Relaxed point defects in Hg2Cd2ZnSe5 (I-4m2)

Each is one defect in a periodic cell, named by the atoms that it adds and removes. Nearby atoms may have rearranged, and its site needn't be the most stable one. Unless it was free, the lattice is the bulk crystal's, which may come from another functional.

One Se vacancy (Cd10Hg10Se24Zn5, charge +2), relaxed in r2SCAN+rVV10:
49
Lattice="8.4785 4.2392 0 4.2392 -8.4785 0 2.1196 2.1196 -15.2136" pbc="T T T"
Zn 6.375 2.105 -15.209
Se 6.35 -4.238 -13.96
Se 10.589 -4.244 -13.96
Se 10.63 0.002 -13.966
Se 6.405 -0.009 -13.925
Se 10.565 4.244 -13.924
Cd 4.246 0.005 -12.461
Cd 8.458 -4.225 -12.438
Cd 8.546 0.002 -12.395
Cd 12.738 -0.009 -12.412
Cd 8.432 4.223 -12.387
Se 4.359 2.129 -10.854
Se 4.105 -2.113 -10.849
Se 8.577 -2.139 -10.821
Se 12.621 -2.108 -10.815
Se 8.479 2.111 -10.797
Hg 6.324 -1.694 -9.679
Hg 2.155 1.694 -9.669
Hg 6.417 1.977 -9.158
Hg 10.595 -2.124 -9.085
Hg 10.524 2.276 -9.147
Se 10.469 -4.309 -7.636
Se 6.425 -0.143 -7.589
Se 10.723 0.07 -7.647
Se 2.048 0.153 -7.576
Hg 4.238 -0.015 -6.147
Hg 8.612 0.045 -6.059
Hg 8.332 4.184 -6.042
Hg 3.808 -4.232 -5.571
Hg 8.91 -4.263 -5.548
Se 4.249 -6.455 -4.384
Se 4.266 -2.009 -4.385
Se 8.491 -2.022 -4.387
Se 4.234 1.985 -4.383
Se 8.485 2.112 -4.427
Cd 6.361 -6.354 -2.793
Cd 2.111 -2.066 -2.827
Cd 6.379 -2.137 -2.799
Cd 10.61 -2.106 -2.767
Cd 6.383 2.067 -2.822
Se 10.601 -4.268 -1.298
Se 6.369 -4.244 -1.271
Se 6.377 -0.02 -1.261
Se 10.611 0.044 -1.284
Se 2.121 0.008 -1.247
Zn 4.243 -4.224 -0.005
Zn 8.499 -4.245 -0.009
Zn 8.497 0.014 0.001
Zn 8.466 4.223 -0.004

One Se vacancy (Cd10Hg10Se24Zn5, charge -2), relaxed in r2SCAN+rVV10:
49
Lattice="8.4785 4.2392 0 4.2392 -8.4785 0 2.1196 2.1196 -15.2136" pbc="T T T"
Zn 6.368 2.14 -15.207
Zn 10.594 2.078 -15.192
Se 6.36 -4.237 -13.903
Se 10.636 -4.209 -13.876
Se 6.338 -0.007 -13.935
Se 10.592 4.246 -13.946
Se 10.577 -0.042 -13.847
Cd 8.487 -4.175 -12.273
Cd 8.414 -0.118 -12.252
Cd 12.727 -0.067 -12.255
Cd 4.221 0.017 -12.311
Cd 8.535 4.343 -12.246
Se 4.269 -2.122 -10.787
Se 4.239 2.141 -10.769
Se 8.489 2.112 -10.829
Se 8.251 -2.159 -10.582
Se 12.981 -2.091 -10.579
Hg 10.619 -2.124 -9.36
Hg 10.594 2.043 -9.157
Hg 6.412 2.194 -9.139
Hg 6.759 -6.022 -8.609
Hg 6.002 -2.447 -8.637
Se 10.532 -4.154 -7.582
Se 10.681 -0.083 -7.588
Se 2.12 -0.048 -7.582
Se 6.374 0.049 -7.573
Hg 4.782 -3.87 -6.666
Hg 7.961 -4.59 -6.627
Hg 8.537 -0.103 -6.003
Hg 8.444 4.357 -6.003
Hg 4.244 0 -5.914
Se 4.271 -6.071 -4.642
Se 8.431 -2.397 -4.644
Se 8.485 2.123 -4.451
Se 4.251 -2.221 -4.43
Se 4.226 2.205 -4.417
Cd 10.592 -2.134 -3.122
Cd 6.282 -6.352 -2.959
Cd 6.424 -2.138 -2.953
Cd 2.129 -2.147 -2.882
Cd 6.359 2.124 -2.887
Se 10.603 -4.177 -1.35
Se 6.353 -4.246 -1.294
Se 10.561 -0.083 -1.343
Se 2.125 0.018 -1.318
Se 6.37 -0.028 -1.305
Zn 4.235 -8.452 -0.025
Zn 4.208 -4.26 -0.029
Zn 8.484 -4.235 -0.011

One Se vacancy (Cd10Hg10Se24Zn5, charge +1, atomic moments summing to 0.6 μB), relaxed in r2SCAN+rVV10:
49
Lattice="8.4785 4.2392 0 4.2392 -8.4785 0 2.1196 2.1196 -15.2136" pbc="T T T"
Zn 6.372 2.102 -15.208
Se 6.35 -4.241 -13.975
Se 10.593 -4.246 -13.967
Se 10.624 0 -13.977
Se 6.399 -0.009 -13.927
Se 10.57 4.243 -13.928
Cd 8.459 -4.236 -12.449
Cd 4.246 0.003 -12.446
Cd 8.542 0 -12.397
Cd 12.735 0 -12.427
Cd 8.437 4.23 -12.39
Se 4.116 -2.123 -10.857
Se 8.59 -2.148 -10.854
Se 4.364 2.136 -10.864
Se 12.623 -2.099 -10.846
Se 8.485 2.114 -10.827
Hg 6.345 -1.712 -9.664
Hg 2.152 1.705 -9.656
Hg 6.439 1.98 -9.15
Hg 10.606 -2.123 -9.08
Hg 10.525 2.277 -9.143
Se 10.756 0.078 -7.657
Se 10.437 -4.314 -7.647
Se 6.435 -0.155 -7.586
Se 2.041 0.164 -7.569
Hg 4.245 -0.012 -6.148
Hg 8.632 0.047 -6.071
Hg 8.317 4.19 -6.058
Hg 3.811 -4.24 -5.556
Hg 8.909 -4.255 -5.533
Se 4.245 -6.47 -4.354
Se 4.266 -2.004 -4.369
Se 8.481 -2.006 -4.362
Se 4.219 1.979 -4.365
Se 8.481 2.117 -4.422
Cd 6.361 -6.363 -2.781
Cd 2.108 -2.068 -2.836
Cd 6.37 -2.128 -2.79
Cd 10.601 -2.104 -2.766
Cd 6.379 2.068 -2.832
Se 10.595 -4.27 -1.294
Se 6.362 -4.243 -1.266
Se 6.373 -0.011 -1.25
Se 10.607 0.046 -1.277
Se 2.117 -0.002 -1.236
Zn 4.24 -4.223 -0.004
Zn 8.492 -4.248 -0.012
Zn 8.493 0.015 0
Zn 8.461 4.217 -0.006

One Hg vacancy (Cd10Hg9Se25Zn5, charge -2), relaxed in r2SCAN+rVV10:
49
Lattice="8.4785 4.2392 0 4.2392 -8.4785 0 2.1196 2.1196 -15.2136" pbc="T T T"
Zn 6.36 -2.128 -15.177
Zn 10.588 -2.13 -15.181
Zn 2.125 2.118 -15.174
Zn 6.371 2.134 -15.182
Zn 10.604 2.128 -15.173
Se 6.358 -4.24 -13.887
Se 10.602 -4.239 -13.868
Se 6.355 0.007 -13.896
Se 10.611 -0.006 -13.891
Se 10.605 4.239 -13.886
Cd 8.482 -0.004 -12.283
Cd 8.481 -4.349 -12.236
Cd 12.714 -0.097 -12.228
Cd 4.254 0.096 -12.235
Cd 8.483 4.351 -12.234
Se 4.236 -2.118 -10.775
Se 8.467 -2.14 -10.751
Se 8.474 2.138 -10.755
Se 13.042 -2.114 -10.614
Se 3.917 2.112 -10.626
Hg 10.767 -2.165 -9.349
Hg 6.176 2.17 -9.339
Hg 10.61 2.287 -9.055
Hg 6.326 -2.273 -9.042
Se 6.343 -4.58 -7.812
Se 2.127 0.349 -7.813
Se 10.611 -0.006 -7.653
Se 10.589 -4.234 -7.605
Se 6.332 0.018 -7.643
Hg 8.317 -4.213 -6.164
Hg 8.624 4.203 -6.176
Hg 4.365 -4.233 -6.148
Hg 4.089 -0.031 -6.141
Hg 8.473 -0.004 -6.097
Se 4.232 -6.371 -4.457
Se 4.236 -2.126 -4.452
Se 4.244 2.123 -4.459
Se 8.48 -2.135 -4.443
Se 8.484 2.136 -4.445
Cd 6.358 -6.355 -2.91
Cd 2.122 -2.119 -2.876
Cd 6.357 -2.112 -2.885
Cd 10.613 -2.131 -2.887
Cd 6.346 2.133 -2.896
Se 6.355 -4.239 -1.287
Se 10.594 -4.243 -1.271
Se 2.129 0.01 -1.282
Se 6.368 0.009 -1.285
Se 10.599 -0.006 -1.282

One interstitial Se atom (Cd10Hg10Se26Zn5, charge -2), loosely relaxed in r2SCAN+rVV10:
51
Lattice="8.4785 4.2392 0 4.2392 -8.4785 0 2.1196 2.1196 -15.2136" pbc="T T T"
Zn 10.567 6.249 -15.185
Zn 6.39 2.153 -15.008
Se 6.268 -0.581 -14.255
Se 10.549 -3.701 -14.193
Se 6.348 -4.442 -13.862
Se 10.56 0.187 -13.901
Se 10.609 4.217 -13.851
Se 6.728 2.074 -12.653
Cd 8.645 -4.25 -12.456
Cd 8.306 -0.038 -12.493
Cd 4.451 0.009 -12.428
Cd 8.365 4.133 -12.397
Cd 12.68 0.031 -12.294
Se 12.649 -2.179 -10.831
Se 8.495 -2.112 -10.841
Se 4.217 -2.067 -10.743
Se 4.187 2.135 -10.702
Se 8.989 2.067 -10.465
Hg 6.609 2.167 -9.419
Hg 6.309 -6.375 -9.269
Hg 6.379 -2.096 -9.267
Hg 10.567 -2.004 -9.206
Hg 10.803 2.308 -8.704
Se 10.564 -4.237 -7.679
Se 6.44 0.058 -7.678
Se 6.282 -4.209 -7.643
Se 10.746 -0.048 -7.445
Se 2.191 0.255 -7.332
Hg 8.42 -4.254 -6.136
Hg 8.365 4.171 -6.054
Hg 8.518 0.012 -6.041
Hg 4.479 0.063 -5.98
Hg 4.377 -4.347 -5.825
Se 8.361 -2.151 -4.497
Se 4.167 -2.076 -4.456
Se 8.483 2.106 -4.379
Se 4.306 2.183 -4.412
Se 4.319 -6.485 -4.342
Cd 10.528 -2.195 -3.049
Cd 6.258 -2.051 -2.887
Cd 6.483 -6.468 -2.806
Cd 2.131 -2.103 -2.787
Cd 6.367 2.157 -2.792
Se 6.259 -4.239 -1.48
Se 10.448 -0.125 -1.463
Se 10.615 -4.159 -1.329
Se 6.294 0.02 -1.262
Se 2.168 -0.038 -1.171
Zn 4.096 -4.701 -0.212
Zn 8.354 -3.839 -0.19
Zn 8.437 0.09 -0.02

One interstitial Se atom (Cd10Hg10Se26Zn5, charge -1, atomic moments summing to 0.7 μB), loosely relaxed in r2SCAN+rVV10:
51
Lattice="8.4785 4.2392 0 4.2392 -8.4785 0 2.1196 2.1196 -15.2136" pbc="T T T"
Se 6.4 -4.576 -13.988
Se 10.59 -3.828 -13.977
Se 10.645 0.139 -13.901
Se 10.596 4.178 -13.896
Se 6.396 -1.447 -13.245
Se 6.409 1.515 -13.224
Cd 8.482 -4.166 -12.368
Cd 4.276 0.07 -12.376
Cd 12.831 0.124 -12.35
Cd 8.522 0.022 -12.341
Cd 8.413 4.225 -12.335
Se 12.708 -2.061 -10.822
Se 4.135 -2.062 -10.68
Se 8.663 -2.102 -10.672
Se 4.082 2.211 -10.707
Se 8.634 2.175 -10.659
Hg 6.338 2.18 -9.388
Hg 6.401 -2.067 -9.345
Hg 6.253 -6.289 -9.115
Hg 10.717 -2.158 -9.06
Hg 10.635 2.143 -8.979
Se 6.373 0.062 -7.702
Se 10.656 -4.312 -7.557
Se 6.339 -4.114 -7.608
Se 10.618 -0.023 -7.49
Se 2.092 0.095 -7.508
Hg 8.478 -4.167 -6.088
Hg 8.404 0.024 -6.055
Hg 4.307 0.108 -6.098
Hg 4.287 -4.166 -5.978
Hg 8.477 4.219 -5.911
Se 4.26 -2.008 -4.469
Se 4.258 2.188 -4.466
Se 4.253 -6.307 -4.427
Se 8.443 -2.085 -4.435
Se 8.522 2.09 -4.377
Cd 6.388 -6.339 -2.917
Cd 2.203 -2.122 -2.877
Cd 10.584 -2.082 -2.939
Cd 6.323 -2.049 -2.877
Cd 6.352 2.166 -2.908
Se 6.374 -4.199 -1.378
Se 10.614 -4.192 -1.37
Se 2.151 0.017 -1.358
Se 10.624 -0.003 -1.331
Se 6.373 0.071 -1.321
Zn 4.279 -4.576 -0.149
Zn 8.497 -3.964 -0.086
Zn 4.24 0.406 -0.123
Zn 8.492 4.034 -0.087
Zn 8.5 0.041 -0.023

One interstitial Hg atom (Cd10Hg11Se25Zn5, charge +2), relaxed in r2SCAN+rVV10:
51
Lattice="8.4785 4.2392 0 4.2392 -8.4785 0 2.1196 2.1196 -15.2136" pbc="T T T"
Se 6.297 -4.195 -14.053
Se 10.603 4.263 -14.126
Se 10.625 -4.224 -13.969
Se 6.338 0.046 -13.964
Se 10.659 0.006 -14.045
Cd 8.417 -4.203 -12.574
Cd 8.542 0.04 -12.562
Cd 4.153 0.002 -12.513
Cd 8.574 4.309 -12.517
Cd 12.718 0.027 -12.433
Se 8.486 -2.087 -10.99
Se 4.089 -2.074 -10.88
Se 12.904 -2.102 -10.873
Se 3.893 2.161 -10.934
Se 8.791 2.155 -10.93
Hg 6.344 2.16 -10.729
Hg 6.327 -2.264 -9.586
Hg 10.667 -2 -9.597
Hg 6.197 -6.272 -8.866
Hg 10.78 2.046 -8.924
Hg 6.357 2.14 -7.734
Se 6.341 -4.032 -7.61
Se 6.317 -0.314 -7.558
Se 10.535 -0.175 -7.646
Se 10.608 -3.882 -7.546
Se 2.108 -0.004 -7.543
Hg 4.158 -4.214 -6.06
Hg 8.412 -4.111 -5.952
Hg 8.473 -0.076 -5.941
Hg 4.177 -0.04 -5.864
Hg 8.506 4.331 -5.865
Se 8.481 2.112 -4.483
Se 4.264 2.181 -4.49
Se 4.295 -6.251 -4.401
Se 4.208 -2.178 -4.399
Se 8.494 -2.099 -4.306
Cd 6.425 -6.295 -2.866
Cd 2.083 -2.083 -2.862
Cd 6.372 2.122 -2.903
Cd 6.318 -2.117 -2.841
Cd 10.669 -2.094 -2.837
Se 10.607 -4.247 -1.359
Se 6.368 -4.215 -1.283
Se 6.34 0.02 -1.338
Se 10.608 0.042 -1.337
Se 2.142 0.052 -1.348
Zn 4.249 -8.425 -0.123
Zn 4.229 -4.181 -0.064
Zn 8.508 -4.239 -0.072
Zn 4.242 0.031 -0.06
Zn 8.478 -0.009 -0.122

One interstitial Zn atom (Cd10Hg10Se25Zn6, charge +2), relaxed in r2SCAN+rVV10:
51
Lattice="8.4785 4.2392 0 4.2392 -8.4785 0 2.1196 2.1196 -15.2136" pbc="T T T"
Se 6.34 -4.261 -13.955
Se 10.578 -4.229 -14.004
Se 10.579 4.241 -13.995
Se 6.347 0.018 -13.948
Se 10.577 0.003 -13.928
Cd 8.48 -4.195 -12.454
Cd 4.201 -0.043 -12.451
Cd 8.457 4.252 -12.494
Cd 12.71 -0.065 -12.42
Cd 8.452 0.069 -12.41
Se 4.243 -2.165 -10.889
Se 8.437 -2.075 -10.89
Se 4.221 2.122 -10.94
Se 12.708 -2.209 -10.703
Se 8.45 2.225 -10.71
Hg 6.338 -2.107 -9.31
Hg 6.552 -6.263 -9.191
Hg 10.391 -1.969 -9.204
Hg 6.131 2.017 -9.193
Hg 10.754 1.982 -9.215
Zn 8.453 4.246 -9.132
Se 6.401 -4.174 -7.651
Se 10.667 -4.232 -7.681
Se 2.021 -0.003 -7.671
Se 6.285 -0.056 -7.642
Se 10.57 0.009 -7.541
Hg 4.294 -4.275 -6.068
Hg 8.375 0.028 -6.041
Hg 8.3 -4.192 -5.862
Hg 4.318 -0.075 -5.908
Hg 8.444 4.241 -5.798
Se 4.234 2.105 -4.462
Se 4.245 -6.3 -4.401
Se 4.198 -2.192 -4.43
Se 8.493 -2.061 -4.42
Se 8.45 2.069 -4.393
Cd 6.339 -2.12 -2.879
Cd 6.374 -6.354 -2.847
Cd 2.098 -2.138 -2.835
Cd 10.605 -2.098 -2.836
Cd 6.325 2.121 -2.831
Se 6.335 -4.229 -1.309
Se 10.573 -4.226 -1.307
Se 2.107 -0.001 -1.321
Se 6.341 -0.016 -1.306
Se 10.592 0.001 -1.269
Zn 12.707 -4.237 -0.058
Zn 4.235 -4.239 -0.004
Zn 8.449 -4.214 -0.045
Zn 4.218 -0.005 -0.048
Zn 8.458 -0.009 -0.032

Hg in place of one Se atom (Cd10Hg11Se24Zn5, charge -2), loosely relaxed in r2SCAN+rVV10:
50
Lattice="8.4785 4.2392 0 4.2392 -8.4785 0 2.1196 2.1196 -15.2136" pbc="T T T"
Zn 10.598 2.096 -15.208
Se 10.598 -4.248 -13.95
Se 6.399 -0.039 -13.99
Se 10.485 4.255 -13.993
Se 6.31 -4.221 -13.895
Se 10.608 -0.03 -13.937
Cd 4.182 0.077 -12.564
Cd 8.47 -4.246 -12.369
Cd 8.484 0.022 -12.369
Cd 12.675 -0.081 -12.257
Cd 8.431 4.262 -12.294
Se 4.081 -2.004 -10.995
Se 4.464 2.074 -10.932
Se 8.629 -2.106 -10.819
Se 8.563 2.104 -10.773
Se 12.889 -2.171 -10.705
Hg 6.367 -1.701 -9.607
Hg 10.803 -2.182 -9.072
Hg 6.498 2.241 -9.107
Hg 6.911 -5.89 -8.955
Hg 10.642 2.072 -9.002
Hg 5.144 -3.793 -8.25
Se 2.051 0.11 -7.679
Se 6.367 -0.002 -7.598
Se 10.261 -4.237 -7.486
Se 10.777 -0.064 -7.455
Hg 7.56 -4.64 -6.433
Hg 8.336 4.183 -6.178
Hg 8.57 -0.236 -5.995
Hg 4.137 0.013 -6.042
Hg 4.995 -4.25 -5.458
Se 8.419 -2.405 -4.535
Se 8.45 2.042 -4.51
Se 4.279 2.111 -4.393
Se 12.654 -2.323 -4.309
Se 4.147 -1.986 -4.266
Cd 6.393 -6.475 -2.89
Cd 6.403 -2.093 -2.909
Cd 10.443 -2.132 -2.928
Cd 6.391 2.099 -2.879
Cd 1.982 -2.105 -2.833
Se 6.345 -4.28 -1.348
Se 10.557 -4.242 -1.305
Se 6.379 -0.016 -1.278
Se 10.568 -0.03 -1.305
Se 2.081 -0.023 -1.2
Zn 4.242 -4.28 -0.061
Zn 8.445 -4.264 -0.038
Zn 12.64 -4.19 0.001
Zn 4.255 -0.016 -0.01

Hg in place of one Se atom (Cd10Hg11Se24Zn5, charge -4), loosely relaxed in r2SCAN+rVV10:
50
Lattice="8.4785 4.2392 0 4.2392 -8.4785 0 2.1196 2.1196 -15.2136" pbc="T T T"
Se 10.544 -4.258 -14.007
Se 6.341 -0.023 -13.97
Se 10.6 0.018 -13.963
Se 10.547 4.241 -13.997
Se 6.301 -4.222 -13.931
Cd 8.451 -4.21 -12.362
Cd 4.174 -0.068 -12.399
Cd 8.458 0 -12.385
Cd 8.402 4.257 -12.412
Cd 12.656 0.006 -12.261
Se 4.365 2.09 -10.963
Se 12.874 -2.19 -10.859
Se 8.476 -2.085 -10.879
Se 8.599 2.135 -10.87
Se 4.402 -2.082 -10.806
Hg 10.688 -2.025 -9.328
Hg 6.491 2.337 -9.277
Hg 10.771 2.017 -9.16
Hg 6.947 -6.115 -8.736
Hg 6.871 -2.22 -8.467
Hg 4.859 -4.282 -8.374
Se 10.509 -4.103 -7.623
Se 2.095 -0.099 -7.592
Se 6.1 0.338 -7.586
Se 10.535 -0.057 -7.512
Hg 7.85 -4.209 -6.751
Hg 8.271 -0.136 -6.141
Hg 8.395 4.114 -6.124
Hg 4.086 0.187 -5.808
Hg 5.33 -4.503 -5.557
Se 8.402 -2.246 -4.497
Se 4.142 -2.096 -4.438
Se 8.431 2.014 -4.425
Se 4.235 2.381 -4.364
Se 12.626 -2.423 -4.225
Cd 6.298 -2.103 -2.967
Cd 6.375 -6.424 -2.868
Cd 2.066 -2.083 -2.908
Cd 10.422 -2.104 -2.906
Cd 6.332 2.109 -2.881
Se 6.322 -4.232 -1.319
Se 10.548 -4.237 -1.271
Se 6.346 -0.026 -1.299
Se 10.584 0.013 -1.316
Se 2.09 -0.026 -1.237
Zn 4.228 -4.257 -0.027
Zn 8.436 -4.23 -0.025
Zn 12.659 -4.202 -0.004
Zn 4.233 -0.038 -0.026
Zn 8.476 -0.001 -0.045

Hg in place of one Se atom (Cd10Hg11Se24Zn5, charge +1, atomic moments summing to 0.6 μB), relaxed in r2SCAN+rVV10:
50
Lattice="8.4785 4.2392 0 4.2392 -8.4785 0 2.1196 2.1196 -15.2136" pbc="T T T"
Se 6.335 -4.228 -13.964
Se 10.57 -4.234 -13.959
Se 10.587 -0.014 -13.977
Se 6.363 0.002 -13.946
Se 10.55 4.257 -13.948
Cd 8.444 -4.181 -12.412
Cd 8.491 0.013 -12.4
Cd 12.696 0.02 -12.429
Cd 4.22 0.065 -12.447
Cd 8.43 4.266 -12.389
Se 4.08 -2.075 -10.915
Se 8.505 -2.097 -10.822
Se 12.688 -2.076 -10.815
Se 8.479 2.137 -10.835
Se 4.344 2.171 -10.838
Hg 6.234 -2.03 -9.458
Hg 2.19 1.71 -9.527
Hg 10.598 -2.181 -9.181
Hg 10.547 2.253 -9.175
Hg 6.463 2.066 -9.149
Hg 6.238 -4.236 -7.669
Se 10.663 0.034 -7.687
Se 10.412 -4.272 -7.613
Se 6.426 -0.095 -7.641
Se 2.046 0.084 -7.525
Hg 4.304 0.045 -6.127
Hg 8.562 0.015 -6.037
Hg 8.251 4.214 -6.044
Hg 8.378 -4.363 -5.835
Hg 3.837 -4.199 -5.693
Se 4.261 -6.406 -4.418
Se 8.488 -2.095 -4.431
Se 4.271 -2.023 -4.399
Se 8.494 2.125 -4.444
Se 4.249 1.979 -4.324
Cd 2.12 -2.082 -2.852
Cd 10.595 -2.11 -2.851
Cd 6.356 -6.37 -2.803
Cd 6.407 -2.112 -2.832
Cd 6.406 2.081 -2.827
Se 6.331 -4.235 -1.297
Se 10.573 -4.241 -1.318
Se 2.083 -0.005 -1.256
Se 6.351 -0.015 -1.254
Se 10.581 0.022 -1.307
Zn 8.458 -4.252 -0.041
Zn 4.209 -4.224 -0.022
Zn 12.665 -4.235 -0.015
Zn 4.214 0.001 -0.005
Zn 8.476 0.007 -0.002

Hg in place of one Se atom (Cd10Hg11Se24Zn5, charge -1, atomic moments summing to 0.6 μB), relaxed in r2SCAN+rVV10:
50
Lattice="8.4785 4.2392 0 4.2392 -8.4785 0 2.1196 2.1196 -15.2136" pbc="T T T"
Zn 6.384 2.104 -15.206
Zn 10.606 2.107 -15.209
Se 6.361 -0.026 -13.953
Se 10.505 4.265 -13.983
Se 6.322 -4.233 -13.925
Se 10.616 -4.243 -13.922
Se 10.618 -0.023 -13.937
Cd 4.162 0.147 -12.493
Cd 8.463 -4.212 -12.384
Cd 8.483 0.023 -12.388
Cd 12.701 -0.062 -12.29
Cd 8.467 4.309 -12.281
Se 4.093 -1.993 -10.996
Se 8.629 -2.09 -10.814
Se 8.537 2.123 -10.797
Se 4.364 2.16 -10.834
Se 12.917 -2.115 -10.662
Hg 6.372 -1.693 -9.599
Hg 10.784 -2.127 -9.083
Hg 10.624 2.032 -9.086
Hg 6.501 2.26 -9.124
Hg 6.802 -6.067 -8.864
Hg 5.09 -3.781 -8.265
Se 2.047 0.021 -7.634
Se 6.369 0.025 -7.611
Se 10.279 -4.211 -7.511
Se 10.744 -0.032 -7.441
Hg 7.614 -4.644 -6.496
Hg 8.305 4.123 -6.165
Hg 8.532 -0.232 -5.976
Hg 4.175 0.054 -6.04
Hg 4.926 -4.325 -5.452
Se 8.402 -2.443 -4.586
Se 8.457 2.025 -4.49
Se 4.264 2.13 -4.399
Se 4.209 -6.592 -4.326
Se 4.241 -2.022 -4.336
Cd 10.436 -2.143 -2.96
Cd 2.054 -2.133 -2.884
Cd 6.451 -2.099 -2.875
Cd 6.379 2.098 -2.876
Cd 6.41 -6.465 -2.842
Se 6.342 -4.271 -1.321
Se 10.562 -4.235 -1.32
Se 6.381 -0.014 -1.273
Se 10.568 -0.039 -1.333
Se 2.114 -0.059 -1.23
Zn 4.219 -4.264 -0.049
Zn 8.455 -4.263 -0.025
Zn 12.666 -4.21 -0.031

Hg in place of one Se atom (Cd10Hg11Se24Zn5, charge -3, atomic moments summing to 0.6 μB), relaxed in r2SCAN+rVV10:
50
Lattice="8.4785 4.2392 0 4.2392 -8.4785 0 2.1196 2.1196 -15.2136" pbc="T T T"
Se 10.55 -4.236 -13.99
Se 6.348 -0.024 -13.987
Se 10.525 4.241 -13.991
Se 6.295 -4.225 -13.923
Se 10.578 -0.017 -13.935
Cd 4.172 -0.081 -12.452
Cd 8.447 -4.253 -12.371
Cd 8.433 -0.026 -12.362
Cd 8.402 4.241 -12.383
Cd 12.657 -0.043 -12.262
Se 4.371 2.047 -10.966
Se 12.883 -2.209 -10.809
Se 4.32 -2.089 -10.844
Se 8.469 -2.134 -10.834
Se 8.544 2.107 -10.848
Hg 10.691 -2.121 -9.309
Hg 10.7 2.036 -9.176
Hg 6.441 2.214 -9.231
Hg 6.991 -6.097 -8.768
Hg 6.621 -2.182 -8.77
Hg 4.875 -4.305 -8.36
Se 10.421 -4.18 -7.606
Se 2.046 -0.065 -7.63
Se 10.632 -0.079 -7.554
Se 6.304 0.189 -7.507
Hg 7.822 -4.278 -6.697
Hg 8.356 4.222 -6.102
Hg 8.498 -0.106 -5.971
Hg 4.1 0.138 -5.949
Hg 5.347 -4.152 -5.519
Se 8.461 -2.281 -4.472
Se 4.179 -6.422 -4.382
Se 8.434 2.109 -4.416
Se 4.237 2.301 -4.426
Se 4.136 -1.988 -4.317
Cd 6.365 -6.431 -2.926
Cd 6.368 -2.068 -2.927
Cd 10.513 -2.114 -2.909
Cd 6.301 2.096 -2.888
Cd 2.023 -2.106 -2.821
Se 6.332 -4.248 -1.35
Se 10.562 -4.24 -1.298
Se 6.348 -0.006 -1.272
Se 10.574 -0.018 -1.283
Se 2.072 0.011 -1.241
Zn 8.437 -4.23 -0.052
Zn 4.247 -4.26 -0.042
Zn 12.653 -4.205 -0.001
Zn 4.214 -0.015 -0.019
Zn 8.465 -0.02 -0.001

Cd in place of one Se atom (Cd11Hg10Se24Zn5, charge +4), relaxed in r2SCAN+rVV10:
50
Lattice="8.4785 4.2392 0 4.2392 -8.4785 0 2.1196 2.1196 -15.2136" pbc="T T T"
Zn 2.175 2.124 -15.206
Zn 6.481 2.063 -15.195
Se 10.678 0.006 -14.065
Se 10.682 -4.234 -14.007
Se 6.521 -4.22 -13.927
Se 6.575 -0.051 -13.884
Se 10.625 4.26 -13.9
Cd 12.795 -0.092 -12.594
Cd 4.353 0.155 -12.588
Cd 8.655 -4.19 -12.4
Cd 8.735 -0.012 -12.364
Cd 8.483 4.165 -12.422
Se 4.027 -2.1 -10.873
Se 12.455 -2.103 -10.761
Se 4.412 2.13 -10.847
Se 8.507 2.103 -10.764
Se 8.948 -2.116 -10.713
Hg 6.486 -2.051 -10.551
Hg 6.362 -6.711 -9.885
Cd 12.283 0.044 -9.285
Hg 6.417 1.836 -9.124
Hg 10.038 2.496 -8.752
Hg 10.025 -2.094 -8.105
Se 6.503 -0.486 -7.868
Se 10.096 -4.555 -7.469
Se 1.941 0.467 -7.525
Se 10.747 0.233 -7.255
Hg 4.308 -0.042 -6.583
Hg 8.065 4.198 -6.182
Hg 7.89 0.385 -5.942
Hg 4.234 -4.235 -4.952
Hg 8.596 -4.312 -4.948
Se 8.63 -1.874 -4.452
Se 4.381 -1.816 -4.465
Se 4.327 1.733 -4.429
Se 8.588 2.244 -4.404
Se 4.316 -6.624 -4.338
Cd 6.493 -6.505 -2.777
Cd 2.297 -2.086 -2.832
Cd 6.519 -2.053 -2.835
Cd 6.444 2.083 -2.814
Cd 10.667 -2.092 -2.733
Se 6.438 -4.263 -1.414
Se 10.675 -4.261 -1.292
Se 10.723 0.06 -1.268
Se 2.206 -0.073 -1.183
Se 6.464 0.005 -1.249
Zn 8.526 -4.244 -0.094
Zn 4.384 -4.241 -0.036
Zn 8.588 0.063 -0.024

Cd in place of one Se atom (Cd11Hg10Se24Zn5, charge -2), loosely relaxed in r2SCAN+rVV10:
50
Lattice="8.4785 4.2392 0 4.2392 -8.4785 0 2.1196 2.1196 -15.2136" pbc="T T T"
Zn 14.761 -2.068 -15.205
Zn 10.602 2.118 -15.208
Se 10.658 -4.254 -13.963
Se 6.386 -0.037 -13.978
Se 10.578 -0.024 -13.961
Se 10.525 4.264 -13.97
Se 6.329 -4.223 -13.892
Cd 4.201 0.045 -12.469
Cd 8.537 -4.31 -12.406
Cd 8.466 0.07 -12.357
Cd 12.642 -0.046 -12.3
Cd 8.481 4.293 -12.271
Se 4.156 -2.051 -10.942
Se 8.689 -2.116 -10.92
Se 4.331 2.082 -10.852
Se 8.446 2.144 -10.764
Se 12.903 -2.105 -10.686
Hg 6.562 -2.488 -9.476
Hg 10.758 -2.198 -9.111
Hg 10.59 2.208 -9.137
Hg 6.697 -5.502 -9.033
Hg 6.361 2.096 -9.04
Cd 4.768 -3.541 -7.815
Se 2.156 0.245 -7.765
Se 6.431 -0.202 -7.714
Se 10.673 0.003 -7.574
Se 10.271 -4.248 -7.5
Hg 7.55 -4.65 -6.468
Hg 8.429 4.283 -6.378
Hg 4.255 -0.062 -6.14
Hg 8.385 -0.072 -5.899
Hg 5.029 -4.384 -5.243
Se 8.455 -2.369 -4.599
Se 4.289 2.068 -4.464
Se 8.489 2.188 -4.532
Se 4.163 -1.987 -4.253
Se 12.694 -2.45 -4.237
Cd 6.481 -6.513 -2.861
Cd 6.453 -2.079 -2.931
Cd 10.442 -2.126 -2.926
Cd 6.391 2.13 -2.936
Cd 2.001 -2.099 -2.816
Se 6.36 -4.279 -1.372
Se 10.557 -4.244 -1.311
Se 6.404 0.01 -1.316
Se 10.582 -0.03 -1.304
Se 2.103 -0.033 -1.168
Zn 4.268 -4.283 -0.053
Zn 8.446 -4.263 -0.044
Zn 4.294 -0.029 -0.015
